Relaxed structures: Fm-3m BaS(100) on Fd-3m Si(110)

6 cells of BaS(100) on 6 of Si(110), with [011] along [1-1-1]; the film is strained by +4.1% and −1.8% in the plane and −0.2% along its normal. The learned potential PET-MAD placed the film on the substrate, for up to three pairs of terminations. DFT then relaxed up to 6 Å on each side of the interface, with the rest of the substrate held and the rest of the film rigid, and the same atoms of each slab alone.

The interface (36 Ba, 12 H, 36 S and 144 Si atoms), relaxed in r2SCAN+rVV10:
228
Lattice="7.6806 5.431 0 -7.6806 10.862 0 0 0 56" pbc="T T F"
H 0.008 2.223 7.521
H -1.909 4.58 7.521
H 1.932 4.58 7.521
H 5.772 4.58 7.521
H -3.832 7.654 7.521
H 0.008 7.654 7.521
H 3.848 7.654 7.521
H -5.749 10.012 7.521
H -1.909 10.011 7.521
H 1.932 10.011 7.521
H -3.832 13.085 7.521
H 0.008 13.085 7.521
Si 0.008 1.355 8.737
Si -1.913 5.451 8.736
Si 1.927 5.451 8.736
Si 5.768 5.451 8.736
Si -3.832 6.786 8.737
Si 0.008 6.786 8.737
Si 3.849 6.786 8.737
Si -5.753 10.882 8.736
Si -1.913 10.882 8.736
Si 1.928 10.882 8.736
Si -3.832 12.217 8.737
Si 0.008 12.217 8.737
Si 0.006 2.723 10.637
Si 3.846 2.723 10.637
Si -1.913 4.077 10.635
Si 1.927 4.077 10.635
Si 5.767 4.077 10.635
Si -3.834 8.154 10.637
Si 0.006 8.154 10.637
Si 3.846 8.154 10.637
Si -5.754 9.508 10.635
Si -1.914 9.508 10.635
Si 1.927 9.508 10.635
Si 0.006 13.585 10.637
Si 0.004 1.359 12.549
Si -3.836 6.79 12.549
Si 0.004 6.79 12.549
Si 3.844 6.79 12.549
Si -3.836 12.221 12.549
Si 0.004 12.221 12.549
Si -1.918 5.435 12.551
Si 1.922 5.435 12.551
Si 5.763 5.435 12.551
Si -5.758 10.866 12.551
Si -1.918 10.866 12.551
Si 1.922 10.866 12.551
Si 0 2.716 14.464
Si 3.84 2.716 14.464
Si -1.92 4.073 14.464
Si 1.92 4.073 14.464
Si 5.76 4.073 14.464
Si -3.84 8.147 14.464
Si 0 8.146 14.464
Si 3.84 8.146 14.464
Si -5.76 9.504 14.464
Si -1.92 9.504 14.464
Si 1.92 9.504 14.464
Si 0 13.578 14.464
Si 0 1.358 16.384
Si -1.92 5.431 16.384
Si 1.92 5.431 16.384
Si 5.76 5.431 16.384
Si -3.84 6.789 16.384
Si 0 6.789 16.384
Si 3.84 6.789 16.384
Si -5.76 10.862 16.384
Si -1.92 10.862 16.384
Si 1.92 10.862 16.384
Si -3.84 12.22 16.384
Si 0 12.22 16.384
Si 0 2.716 18.304
Si 3.84 2.715 18.304
Si -1.92 4.073 18.304
Si 1.92 4.073 18.304
Si 5.76 4.073 18.304
Si -3.84 8.147 18.304
Si 0 8.146 18.304
Si 3.84 8.146 18.304
Si -5.76 9.504 18.304
Si -1.92 9.504 18.304
Si 1.92 9.504 18.304
Si 0 13.578 18.304
Si 0 1.358 20.224
Si -1.92 5.431 20.224
Si 1.92 5.431 20.224
Si 5.76 5.431 20.224
Si -3.84 6.789 20.224
Si 0 6.789 20.224
Si 3.84 6.789 20.224
Si -5.76 10.862 20.224
Si -1.92 10.862 20.224
Si 1.92 10.862 20.224
Si -3.84 12.22 20.224
Si 0 12.22 20.224
Si 0 2.716 22.145
Si 3.84 2.715 22.145
Si -1.92 4.073 22.145
Si 1.92 4.073 22.145
Si 5.76 4.073 22.145
Si -3.84 8.147 22.145
Si 0 8.146 22.145
Si 3.84 8.146 22.145
Si -5.76 9.504 22.145
Si -1.92 9.504 22.145
Si 1.92 9.504 22.145
Si 0 13.578 22.145
Si 0 1.358 24.065
Si -1.92 5.431 24.065
Si 1.92 5.431 24.065
Si 5.76 5.431 24.065
Si -3.84 6.789 24.065
Si 0 6.789 24.065
Si 3.84 6.789 24.065
Si -5.76 10.862 24.065
Si -1.92 10.862 24.065
Si 1.92 10.862 24.065
Si -3.84 12.22 24.065
Si 0 12.22 24.065
Si 3.822 2.717 25.943
Si 1.926 4.066 25.93
Si -1.915 14.879 25.901
Si -0.002 2.739 25.953
Si -3.794 8.131 26.043
Si 3.813 8.143 25.983
Si -5.723 9.472 26.003
Si 1.909 9.518 25.995
Si 0.022 13.569 25.962
Si -1.948 4.081 26.061
Si -0.009 8.137 26.077
Si -1.944 9.579 26.06
Si 5.745 5.443 27.704
Si -0.006 1.3 27.772
Si 2.053 5.26 27.933
Si 3.857 6.769 27.878
Si -5.777 10.836 27.93
Si 1.916 10.92 27.887
Si -0.024 12.267 27.894
Si 0.056 6.55 27.965
Si -3.837 6.814 28.042
Si -2.036 11.037 27.982
Si -4.061 12.425 27.977
Si -1.939 5.366 28.116
Si 0.106 8.466 29.198
Si 2.257 3.249 29.278
Si 2.091 9.427 29.643
Si 6.113 4.336 29.669
Si -1.831 9.549 29.766
Si 0.009 13.532 29.834
Si 0.095 2.28 29.867
Si -1.736 3.762 29.911
Si 3.936 7.93 29.884
Si -3.818 8.252 29.952
Si -5.827 9.569 29.957
Si 4.323 3.25 30.438
S -3.787 7.35 32.031
S -6.107 10.598 31.952
S -1.519 4.152 32.229
Ba 5.472 6.173 32.307
Ba -0.577 7.176 32.276
Ba -3.059 10.596 32.517
Ba 1.59 3.354 32.575
Ba 3.033 9.482 32.631
S -2.962 13.739 32.574
Ba 0.787 13.023 32.734
S 2.336 6.312 32.822
S -0.008 10.124 32.981
Ba -1.428 3.797 35.731
S 5.683 6.051 35.66
S -0.828 6.906 35.746
S -3.362 10.549 35.747
Ba -2.714 13.751 35.748
S 1.737 3.228 35.763
Ba 2.409 6.469 35.782
Ba -3.929 7.389 35.77
S 3.12 9.687 35.817
Ba -6.529 10.973 35.762
S 0.49 13.313 35.84
Ba -0.138 10.052 35.884
Ba 1.782 3.307 38.948
S -1.418 3.759 38.948
Ba 5.622 6.022 38.948
S 2.422 6.475 38.948
Ba -0.778 6.927 38.948
S -3.978 7.38 38.948
Ba 3.062 9.643 38.948
S -0.138 10.095 38.948
Ba -3.338 10.548 38.948
S -6.538 11 38.948
Ba 0.502 13.263 38.948
S -2.698 13.716 38.948
S 1.782 3.307 42.135
Ba -1.418 3.759 42.135
S 5.622 6.022 42.135
Ba 2.422 6.475 42.135
S -0.778 6.927 42.135
Ba -3.978 7.38 42.135
S 3.062 9.643 42.135
Ba -0.138 10.095 42.135
S -3.338 10.548 42.135
Ba -6.538 11 42.135
S 0.502 13.263 42.135
Ba -2.698 13.716 42.135
Ba 1.786 3.307 45.332
S -1.418 3.76 45.338
Ba 5.626 6.023 45.332
S 2.422 6.476 45.338
Ba -0.774 6.928 45.332
S -3.978 7.381 45.338
Ba 3.066 9.643 45.332
S -0.138 10.096 45.338
Ba -3.334 10.549 45.332
S -6.539 11.001 45.338
Ba 0.506 13.264 45.332
S -2.698 13.717 45.338
S 1.787 3.301 48.449
Ba -1.415 3.752 48.445
S 5.627 6.017 48.449
Ba 2.425 6.467 48.445
S -0.773 6.922 48.449
Ba -3.975 7.372 48.445
S 3.067 9.638 48.449
Ba -0.135 10.088 48.445
S -3.333 10.543 48.449
Ba -6.535 10.993 48.445
S 0.507 13.258 48.449
Ba -2.695 13.708 48.445

The strained slab of Fm-3m BaS(100) alone (36 Ba and 36 S atoms), relaxed in r2SCAN+rVV10:
72
Lattice="7.6806 5.431 0 -7.6806 10.862 0 0 0 30.24" pbc="T T F"
Ba 1.643 3.043 7.212
S -1.552 3.498 7.214
Ba 5.486 5.757 7.213
S 2.284 6.217 7.212
Ba -0.917 6.663 7.213
S -4.116 7.124 7.216
Ba 2.923 9.381 7.212
S -0.273 9.84 7.21
Ba -3.474 10.286 7.213
S -6.67 10.742 7.209
Ba 0.363 13.001 7.214
S -2.835 13.456 7.21
S 1.641 3.053 10.325
Ba -1.559 3.504 10.33
S 5.481 5.769 10.327
Ba 2.282 6.218 10.329
S -0.919 6.674 10.326
Ba -4.119 7.124 10.33
S 2.92 9.389 10.325
Ba -0.279 9.839 10.331
S -3.479 10.294 10.325
Ba -6.679 10.744 10.331
S 0.361 13.008 10.326
Ba -2.839 13.461 10.33
Ba 1.641 3.053 13.53
S -1.559 3.505 13.53
Ba 5.482 5.768 13.53
S 2.281 6.221 13.53
Ba -0.919 6.673 13.53
S -4.119 7.126 13.53
Ba 2.921 9.389 13.53
S -0.279 9.841 13.53
Ba -3.479 10.294 13.53
S -6.679 10.746 13.53
Ba 0.361 13.009 13.53
S -2.839 13.462 13.53
S 1.641 3.053 16.718
Ba -1.559 3.505 16.718
S 5.482 5.768 16.718
Ba 2.281 6.221 16.718
S -0.919 6.673 16.718
Ba -4.119 7.126 16.718
S 2.921 9.389 16.718
Ba -0.279 9.841 16.718
S -3.479 10.294 16.718
Ba -6.679 10.746 16.718
S 0.361 13.009 16.718
Ba -2.839 13.462 16.718
Ba 1.645 3.053 19.914
S -1.559 3.506 19.921
Ba 5.485 5.769 19.914
S 2.281 6.222 19.921
Ba -0.915 6.674 19.914
S -4.119 7.127 19.921
Ba 2.925 9.389 19.914
S -0.279 9.842 19.921
Ba -3.475 10.295 19.914
S -6.679 10.747 19.921
Ba 0.365 13.01 19.914
S -2.839 13.463 19.921
S 1.646 3.048 23.031
Ba -1.556 3.498 23.027
S 5.486 5.763 23.031
Ba 2.285 6.213 23.027
S -0.914 6.668 23.031
Ba -4.116 7.118 23.027
S 2.926 9.384 23.031
Ba -0.276 9.834 23.027
S -3.474 10.289 23.031
Ba -6.676 10.739 23.027
S 0.366 13.004 23.031
Ba -2.836 13.455 23.027
